Relaxed structures: Fm-3m Cu(100) on Pbcn BiVO4(010)

4 cells of Cu(100) on 1 of BiVO4(010), with [01-1] along [100]; the film is strained by +4.1% and −0.7% in the plane and −2.5% along its normal. The learned potential PET-MAD placed the film on the substrate, for up to three pairs of terminations. DFT then relaxed up to 6 Å on each side of the interface, with the rest of the substrate held and the rest of the film rigid, and the same atoms of each slab alone.

The interface (Bi8Cu28O32V8), relaxed in r2SCAN+rVV10:
76
Lattice="5.0138 0 0 0 5.2567 0 0 0 48" pbc="T T F"
O 3.266 0.197 6.71
O 1.741 2.43 6.717
V 2.506 1.311 7.666
Bi 0.001 3.939 7.685
O 1.23 0.415 8.584
O 3.788 2.207 8.578
O 1.199 3.08 9.43
O 3.816 4.799 9.427
V 2.506 3.944 10.267
Bi 0 1.316 10.377
O 3.222 2.84 11.3
O 1.792 5.048 11.301
O 4.276 0.214 12.656
O 0.737 2.415 12.656
Bi 2.507 3.942 13.551
V 0 1.314 13.704
O 1.279 0.438 14.56
O 3.735 2.19 14.56
O 1.279 3.066 15.369
O 3.735 4.819 15.369
V 0 3.942 16.225
Bi 2.507 1.314 16.377
O 4.276 2.842 17.272
O 0.737 5.043 17.272
O 3.244 0.214 18.619
O 1.769 2.415 18.619
Bi 0 3.942 19.514
V 2.507 1.314 19.666
O 1.228 0.438 20.522
O 3.786 2.19 20.522
O 1.228 3.066 21.331
O 3.786 4.819 21.331
V 2.507 3.942 22.187
Bi 0 1.314 22.34
O 3.244 2.842 23.235
O 1.769 5.043 23.235
O 4.243 0.229 24.596
O 0.74 2.409 24.592
Bi 2.536 3.941 25.474
V 0.013 1.307 25.629
O 1.305 0.416 26.453
O 3.807 2.198 26.548
O 3.716 4.782 27.295
O 1.337 3.058 27.371
V 0.021 3.957 28.149
Bi 2.521 1.282 28.282
O 0.69 5.231 29.081
O 4.349 2.901 29.319
Cu 0.626 0.21 31.034
Cu 0.629 2.781 30.987
Cu 3.112 2.832 30.996
Cu 3.119 0.22 31.131
Cu 1.861 1.546 32.736
Cu 1.862 4.104 32.728
Cu 4.388 4.129 32.747
Cu 4.389 1.518 32.765
Cu 0.628 0.192 34.488
Cu 3.115 0.193 34.486
Cu 0.614 2.826 34.514
Cu 3.126 2.824 34.498
Cu 1.871 1.508 36.23
Cu 4.378 1.508 36.23
Cu 1.871 4.137 36.23
Cu 4.378 4.137 36.23
Cu 0.618 0.195 37.937
Cu 3.125 0.195 37.937
Cu 0.618 2.823 37.937
Cu 3.125 2.823 37.937
Cu 1.87 1.507 39.675
Cu 4.377 1.507 39.675
Cu 1.87 4.135 39.675
Cu 4.377 4.135 39.675
Cu 0.618 0.193 41.349
Cu 3.125 0.193 41.349
Cu 0.618 2.821 41.349
Cu 3.125 2.821 41.349

The strained slab of Fm-3m Cu(100) alone (Cu28), relaxed in r2SCAN+rVV10:
28
Lattice="5.0138 0 0 0 5.2567 0 0 0 24" pbc="T T F"
Cu 0.612 0.176 6.835
Cu 3.119 0.177 6.835
Cu 0.612 2.804 6.834
Cu 3.119 2.804 6.834
Cu 1.865 1.491 8.519
Cu 4.372 1.491 8.519
Cu 1.865 4.118 8.518
Cu 4.372 4.118 8.518
Cu 0.611 0.176 10.268
Cu 3.118 0.176 10.268
Cu 0.612 2.805 10.268
Cu 3.118 2.805 10.268
Cu 1.865 1.49 12.001
Cu 4.372 1.49 12.001
Cu 1.865 4.119 12.001
Cu 4.372 4.119 12.001
Cu 0.612 0.177 13.708
Cu 3.119 0.177 13.708
Cu 0.612 2.805 13.708
Cu 3.119 2.805 13.708
Cu 1.865 1.489 15.447
Cu 4.371 1.489 15.447
Cu 1.865 4.117 15.447
Cu 4.371 4.117 15.447
Cu 0.612 0.175 17.12
Cu 3.119 0.175 17.12
Cu 0.612 2.803 17.12
Cu 3.119 2.803 17.12
